Relaxed structures from a DFT study of the Σ57 (227)[1-10] symmetric tilt grain boundary in bcc Mo

They can include metastable forms and reference structures, such as a clean host or a free molecule. Learned potentials proposed many of the starting structures, and made any amorphous part.

The cleaved cell (Mo128), relaxed in r2SCAN under constraints:
128
Lattice="4.4559 0 0 2.2279 16.8205 0 0 0 40.2931" pbc="T T F"
Mo 4.456 9.89 6.691
Mo 2.228 5.213 6.803
Mo 4.456 12.353 7.27
Mo 2.228 7.679 7.396
Mo 4.456 3.081 7.592
Mo 2.228 10.396 7.925
Mo 4.456 15.014 7.876
Mo 4.456 5.659 8.052
Mo 2.228 0.811 8.401
Mo 2.228 12.99 8.554
Mo 4.456 8.36 8.705
Mo 2.228 3.614 8.806
Mo 2.228 15.654 9.135
Mo 4.456 11.036 9.441
Mo 2.228 6.309 9.563
Mo 4.456 1.528 9.658
Mo 4.456 13.689 10.037
Mo 2.228 8.966 10.229
Mo 4.456 4.216 10.344
Mo 4.456 16.32 10.604
Mo 2.228 11.609 10.893
Mo 4.456 6.871 11.001
Mo 2.228 2.125 11.176
Mo 2.228 14.245 11.494
Mo 4.456 9.531 11.699
Mo 2.228 4.767 11.768
Mo 4.456 0.046 12.032
Mo 4.456 12.188 12.394
Mo 2.228 7.448 12.477
Mo 4.456 2.706 12.61
Mo 4.456 14.833 13.008
Mo 4.456 5.37 13.231
Mo 2.228 10.118 13.17
Mo 2.228 0.631 13.493
Mo 4.456 8.038 13.949
Mo 2.228 12.767 13.867
Mo 2.228 3.285 14.046
Mo 2.228 15.397 14.462
Mo 4.456 10.687 14.635
Mo 2.228 5.949 14.671
Mo 4.456 1.186 14.903
Mo 4.456 13.354 15.342
Mo 2.228 8.637 15.428
Mo 4.456 3.904 15.491
Mo 4.456 15.981 15.948
Mo 2.228 11.27 16.127
Mo 4.456 6.539 16.156
Mo 2.228 1.777 16.307
Mo 2.228 13.979 16.816
Mo 2.228 4.549 16.89
Mo 4.456 9.252 16.893
Mo 2.228 16.553 17.39
Mo 2.228 7.11 17.541
Mo 4.456 11.851 17.521
Mo 4.456 2.413 17.608
Mo 4.456 14.52 18.569
Mo 4.456 5.033 18.697
Mo 2.228 9.763 18.669
Mo 2.228 0.323 18.857
Mo 2.228 3.065 18.913
Mo 4.456 7.655 18.925
Mo 2.228 12.399 18.929
Mo 4.456 2.31 20.179
Mo 2.228 6.993 20.254
Mo 4.456 11.72 20.276
Mo 2.228 16.424 20.331
Mo 2.228 4.446 20.95
Mo 4.456 9.141 20.97
Mo 2.228 13.849 21.054
Mo 2.228 1.645 21.456
Mo 4.456 6.416 21.631
Mo 2.228 11.142 21.661
Mo 4.456 15.849 21.771
Mo 4.456 3.782 22.31
Mo 2.228 8.507 22.381
Mo 4.456 13.221 22.455
Mo 4.456 1.046 22.849
Mo 2.228 5.824 23.128
Mo 4.456 10.55 23.168
Mo 2.228 15.266 23.308
Mo 2.228 3.15 23.746
Mo 4.456 7.899 23.872
Mo 2.228 12.625 23.947
Mo 2.228 0.502 24.269
Mo 4.456 5.236 24.573
Mo 2.228 9.981 24.638
Mo 4.456 14.706 24.771
Mo 4.456 2.574 25.17
Mo 2.228 7.315 25.326
Mo 4.456 12.057 25.394
Mo 2.228 16.758 25.703
Mo 2.228 4.633 26.043
Mo 4.456 9.373 26.124
Mo 2.228 14.101 26.268
Mo 2.228 1.968 26.616
Mo 4.456 6.715 26.797
Mo 2.228 11.453 26.9
Mo 4.456 16.137 27.142
Mo 4.456 4.05 27.456
Mo 2.228 8.789 27.596
Mo 4.456 13.5 27.74
Mo 4.456 1.383 28.03
Mo 2.228 6.13 28.278
Mo 4.456 10.853 28.392
Mo 2.228 15.554 28.599
Mo 2.228 3.478 28.925
Mo 4.456 8.22 29.059
Mo 2.228 12.916 29.178
Mo 2.228 0.824 29.499
Mo 4.456 5.587 29.74
Mo 2.228 10.296 29.835
Mo 4.456 14.981 30.044
Mo 4.456 2.922 30.37
Mo 2.228 7.626 30.597
Mo 4.456 12.298 30.713
Mo 4.456 0.242 30.946
Mo 2.228 4.902 31.222
Mo 4.456 9.672 31.354
Mo 2.228 14.356 31.534
Mo 2.228 2.249 31.836
Mo 4.456 6.911 31.876
Mo 2.228 11.652 32.033
Mo 4.456 16.404 32.389
Mo 4.456 4.282 32.495
Mo 2.228 9.19 32.6
Mo 4.456 14.015 32.907
Mo 4.456 1.589 33.067
Mo 2.228 15.681 33.602
